Relaxed structures: P63mc BeO(10-10) on Cmce P(010)

5 cells of BeO(10-10) on 4 of P(010), with [0001] along [001]; the film is strained by +2.7% and −2.2% in the plane and +0.2% along its normal. The learned potential PET-MAD placed the film on the substrate, for up to three pairs of terminations. DFT then relaxed up to 6 Å on each side of the interface, with the rest of the substrate held and the rest of the film rigid, and the same atoms of each slab alone.

The interface (70 Be, 70 O and 80 P atoms), relaxed in r2SCAN+rVV10:
220
Lattice="0 4.4837 0 -13.1486 0 0 0 0 56" pbc="T T F"
P -9.87 0.436 7.596
P -6.582 0.436 7.596
P -3.295 0.436 7.596
P -0.008 0.436 7.596
P -11.513 1.893 7.603
P -8.226 1.893 7.603
P -4.939 1.893 7.603
P -1.651 1.893 7.603
P -11.512 2.674 9.693
P -8.225 2.674 9.693
P -4.938 2.674 9.693
P -1.651 2.674 9.693
P -9.87 4.137 9.688
P -6.583 4.137 9.688
P -3.296 4.137 9.688
P -0.009 4.137 9.688
P -11.505 0.387 12.908
P -8.218 0.387 12.908
P -4.931 0.387 12.908
P -1.644 0.387 12.908
P -9.861 1.855 12.908
P -6.574 1.855 12.908
P -3.287 1.855 12.908
P 0 1.855 12.908
P -9.861 2.629 15.019
P -6.574 2.629 15.019
P -3.287 2.629 15.019
P 0 2.629 15.019
P -11.505 4.097 15.019
P -8.218 4.097 15.019
P -4.931 4.097 15.019
P -1.644 4.097 15.019
P -9.861 0.387 18.238
P -6.574 0.387 18.238
P -3.287 0.387 18.238
P 0 0.387 18.238
P -11.505 1.855 18.238
P -8.218 1.855 18.238
P -4.931 1.855 18.238
P -1.644 1.855 18.238
P -11.505 2.629 20.349
P -8.218 2.629 20.349
P -4.931 2.629 20.349
P -1.644 2.629 20.349
P -9.861 4.097 20.349
P -6.574 4.097 20.349
P -3.287 4.097 20.349
P 0 4.097 20.349
P -11.505 0.387 23.568
P -8.218 0.387 23.568
P -4.931 0.387 23.568
P -1.644 0.387 23.568
P -9.861 1.855 23.568
P -6.574 1.855 23.568
P -3.287 1.855 23.568
P 0 1.855 23.568
P -9.861 2.629 25.679
P -6.574 2.629 25.679
P -3.287 2.629 25.679
P 0 2.629 25.679
P -11.505 4.097 25.679
P -8.218 4.097 25.679
P -4.931 4.097 25.679
P -1.644 4.097 25.679
P -13.143 0.376 28.842
P -9.858 0.378 28.841
P -6.571 0.368 28.846
P -3.282 0.366 28.846
P -4.926 1.845 28.844
P -8.212 1.853 28.849
P -1.641 1.85 28.848
P -11.501 1.858 28.852
P -11.5 2.619 30.969
P -8.216 2.609 30.967
P -4.926 2.595 30.963
P -1.636 2.606 30.966
P -13.146 4.093 30.953
P -9.855 4.096 30.951
P -6.567 4.079 30.955
P -3.285 4.076 30.956
O -12.741 3.402 33.843
O -10.113 3.399 33.843
O -7.485 3.42 33.84
O -4.854 3.435 33.836
O -2.221 3.425 33.839
Be -12.745 0.424 33.986
Be -10.11 0.421 33.984
Be -7.479 0.438 33.993
Be -2.226 0.442 33.995
Be -4.853 0.451 33.997
O -11.427 1.123 34.501
O -8.798 1.131 34.504
O -6.168 1.149 34.507
O -0.908 1.135 34.505
O -3.538 1.151 34.507
Be -11.427 2.814 34.47
Be -8.797 2.823 34.47
Be -6.167 2.84 34.468
Be -3.539 2.842 34.468
Be -0.909 2.826 34.47
Be -11.427 0.548 36.13
Be -8.799 0.551 36.132
Be -6.168 0.559 36.134
Be -3.538 0.56 36.134
Be -0.908 0.553 36.132
O -11.428 3.373 36.116
O -8.798 3.377 36.116
O -6.168 3.384 36.114
O -3.539 3.385 36.114
O -0.909 3.378 36.116
O -12.742 1.13 36.879
O -10.113 1.129 36.879
O -7.484 1.133 36.88
O -4.853 1.136 36.88
O -2.223 1.134 36.88
Be -12.743 2.823 36.872
Be -10.113 2.823 36.872
Be -7.483 2.827 36.872
Be -4.853 2.83 36.872
Be -2.224 2.828 36.872
Be -12.742 0.574 38.436
Be -10.113 0.574 38.436
Be -7.483 0.574 38.436
Be -4.853 0.574 38.436
Be -2.223 0.574 38.436
O -12.743 3.373 38.428
O -10.113 3.373 38.428
O -7.483 3.373 38.428
O -4.854 3.373 38.428
O -2.224 3.373 38.428
O -11.427 1.131 39.224
O -8.798 1.131 39.224
O -6.168 1.131 39.224
O -3.538 1.131 39.224
O -0.909 1.131 39.224
Be -11.428 2.816 39.216
Be -8.798 2.816 39.216
Be -6.168 2.816 39.216
Be -3.539 2.816 39.216
Be -0.909 2.816 39.216
Be -11.427 0.574 40.77
Be -8.798 0.574 40.77
Be -6.168 0.574 40.77
Be -3.538 0.574 40.77
Be -0.909 0.574 40.77
O -11.428 3.373 40.762
O -8.798 3.373 40.762
O -6.168 3.373 40.762
O -3.539 3.373 40.762
O -0.909 3.373 40.762
O -12.742 1.131 41.558
O -10.113 1.131 41.558
O -7.483 1.131 41.558
O -4.853 1.131 41.558
O -2.224 1.131 41.558
Be -12.743 2.816 41.55
Be -10.113 2.816 41.55
Be -7.483 2.816 41.55
Be -4.853 2.816 41.55
Be -2.224 2.816 41.55
Be -12.742 0.574 43.104
Be -10.113 0.574 43.104
Be -7.483 0.574 43.104
Be -4.853 0.574 43.104
Be -2.223 0.574 43.104
O -12.743 3.373 43.096
O -10.113 3.373 43.096
O -7.483 3.373 43.096
O -4.854 3.373 43.096
O -2.224 3.373 43.096
O -11.427 1.131 43.892
O -8.798 1.131 43.892
O -6.168 1.131 43.892
O -3.538 1.131 43.892
O -0.909 1.131 43.892
Be -11.428 2.816 43.885
Be -8.798 2.816 43.885
Be -6.168 2.816 43.885
Be -3.539 2.816 43.885
Be -0.909 2.816 43.885
Be -11.428 0.584 45.445
Be -8.798 0.584 45.445
Be -6.169 0.584 45.445
Be -3.539 0.584 45.445
Be -0.909 0.584 45.445
O -11.428 3.378 45.433
O -8.799 3.378 45.433
O -6.169 3.378 45.433
O -3.539 3.378 45.433
O -0.909 3.378 45.433
O -12.744 1.139 46.207
O -10.114 1.139 46.207
O -7.484 1.139 46.207
O -4.854 1.139 46.207
O -2.225 1.139 46.207
Be -12.743 2.797 46.172
Be -10.113 2.797 46.172
Be -7.484 2.797 46.172
Be -4.854 2.797 46.172
Be -2.224 2.797 46.172
O -12.744 3.378 47.799
O -10.114 3.378 47.799
O -7.485 3.378 47.799
O -4.855 3.378 47.799
O -2.225 3.378 47.799
Be -12.743 0.588 47.862
Be -10.113 0.588 47.862
Be -7.484 0.588 47.862
Be -4.854 0.588 47.862
Be -2.224 0.588 47.862
Be -11.429 2.659 48.276
Be -8.799 2.659 48.276
Be -6.169 2.659 48.276
Be -3.54 2.659 48.276
Be -0.91 2.659 48.276
O -11.428 1.171 48.499
O -8.799 1.171 48.499
O -6.169 1.171 48.499
O -3.539 1.171 48.499
O -0.909 1.171 48.499

The strained slab of P63mc BeO(10-10) alone (70 Be and 70 O atoms), relaxed in r2SCAN+rVV10:
140
Lattice="0 4.4837 0 -13.1486 0 0 0 0 28" pbc="T T F"
O -12.743 3.42 6.653
O -10.114 3.419 6.653
O -7.484 3.419 6.653
O -4.854 3.419 6.653
O -2.224 3.419 6.653
Be -12.743 0.422 6.867
Be -10.114 0.422 6.867
Be -7.484 0.422 6.867
Be -4.854 0.422 6.867
Be -2.225 0.422 6.867
O -11.428 1.139 7.349
O -8.799 1.14 7.35
O -6.169 1.14 7.349
O -3.539 1.14 7.349
O -0.91 1.139 7.349
Be -11.429 2.835 7.283
Be -8.799 2.836 7.283
Be -6.169 2.835 7.283
Be -3.539 2.836 7.283
Be -0.909 2.835 7.283
O -11.428 3.389 8.95
O -6.169 3.389 8.95
O -3.539 3.39 8.95
O -0.909 3.389 8.95
Be -11.428 0.563 8.981
Be -8.798 0.563 8.981
Be -6.168 0.563 8.981
Be -3.539 0.563 8.981
Be -0.909 0.563 8.981
O -8.799 3.389 8.95
O -12.743 1.142 9.722
O -10.113 1.142 9.722
O -7.483 1.142 9.722
O -4.854 1.142 9.722
O -2.224 1.142 9.722
Be -12.743 2.837 9.71
Be -10.114 2.837 9.71
Be -7.484 2.837 9.71
Be -4.854 2.837 9.709
Be -2.224 2.837 9.709
Be -12.742 0.583 11.276
Be -10.113 0.583 11.276
Be -7.483 0.583 11.276
Be -4.853 0.583 11.276
Be -2.223 0.583 11.276
O -12.743 3.382 11.268
O -10.113 3.382 11.268
O -7.483 3.382 11.268
O -4.854 3.382 11.268
O -2.224 3.382 11.268
O -11.427 1.14 12.064
O -8.798 1.14 12.064
O -6.168 1.14 12.064
O -3.538 1.14 12.064
O -0.909 1.14 12.064
Be -11.428 2.825 12.056
Be -8.798 2.825 12.056
Be -6.168 2.825 12.056
Be -3.539 2.825 12.056
Be -0.909 2.825 12.056
Be -11.427 0.583 13.61
Be -8.798 0.583 13.61
Be -6.168 0.583 13.61
Be -3.538 0.583 13.61
Be -0.909 0.583 13.61
O -11.428 3.382 13.602
O -8.798 3.382 13.602
O -6.168 3.382 13.602
O -3.539 3.382 13.602
O -0.909 3.382 13.602
O -12.742 1.14 14.398
O -10.113 1.14 14.398
O -7.483 1.14 14.398
O -4.853 1.14 14.398
O -2.224 1.14 14.398
Be -12.743 2.825 14.39
Be -10.113 2.825 14.39
Be -7.483 2.825 14.39
Be -4.853 2.825 14.39
Be -2.224 2.825 14.39
Be -12.742 0.583 15.944
Be -10.113 0.583 15.944
Be -7.483 0.583 15.944
Be -4.853 0.583 15.944
Be -2.223 0.583 15.944
O -12.743 3.382 15.936
O -10.113 3.382 15.936
O -7.483 3.382 15.936
O -4.854 3.382 15.936
O -2.224 3.382 15.936
O -11.427 1.14 16.732
O -8.798 1.14 16.732
O -6.168 1.14 16.732
O -3.538 1.14 16.732
O -0.909 1.14 16.732
Be -11.428 2.825 16.725
Be -8.798 2.825 16.725
Be -6.168 2.825 16.725
Be -3.539 2.825 16.725
Be -0.909 2.825 16.725
Be -11.428 0.593 18.285
Be -8.798 0.593 18.285
Be -6.169 0.593 18.285
Be -3.539 0.593 18.285
Be -0.909 0.593 18.285
O -11.428 3.387 18.273
O -8.799 3.387 18.273
O -6.169 3.387 18.273
O -3.539 3.387 18.273
O -0.909 3.387 18.273
O -12.744 1.148 19.047
O -10.114 1.148 19.047
O -7.484 1.148 19.047
O -4.854 1.148 19.047
O -2.225 1.148 19.047
Be -12.743 2.806 19.012
Be -10.113 2.806 19.012
Be -7.484 2.806 19.012
Be -4.854 2.806 19.012
Be -2.224 2.806 19.012
O -12.744 3.388 20.639
O -10.114 3.388 20.639
O -7.485 3.388 20.639
O -4.855 3.388 20.639
O -2.225 3.388 20.639
Be -12.743 0.597 20.703
Be -10.113 0.597 20.703
Be -7.484 0.597 20.703
Be -4.854 0.597 20.703
Be -2.224 0.597 20.703
Be -11.429 2.668 21.116
Be -8.799 2.668 21.116
Be -6.169 2.668 21.116
Be -3.54 2.668 21.116
Be -0.91 2.668 21.116
O -11.428 1.18 21.339
O -8.799 1.18 21.339
O -6.169 1.18 21.339
O -3.539 1.18 21.339
O -0.909 1.18 21.339
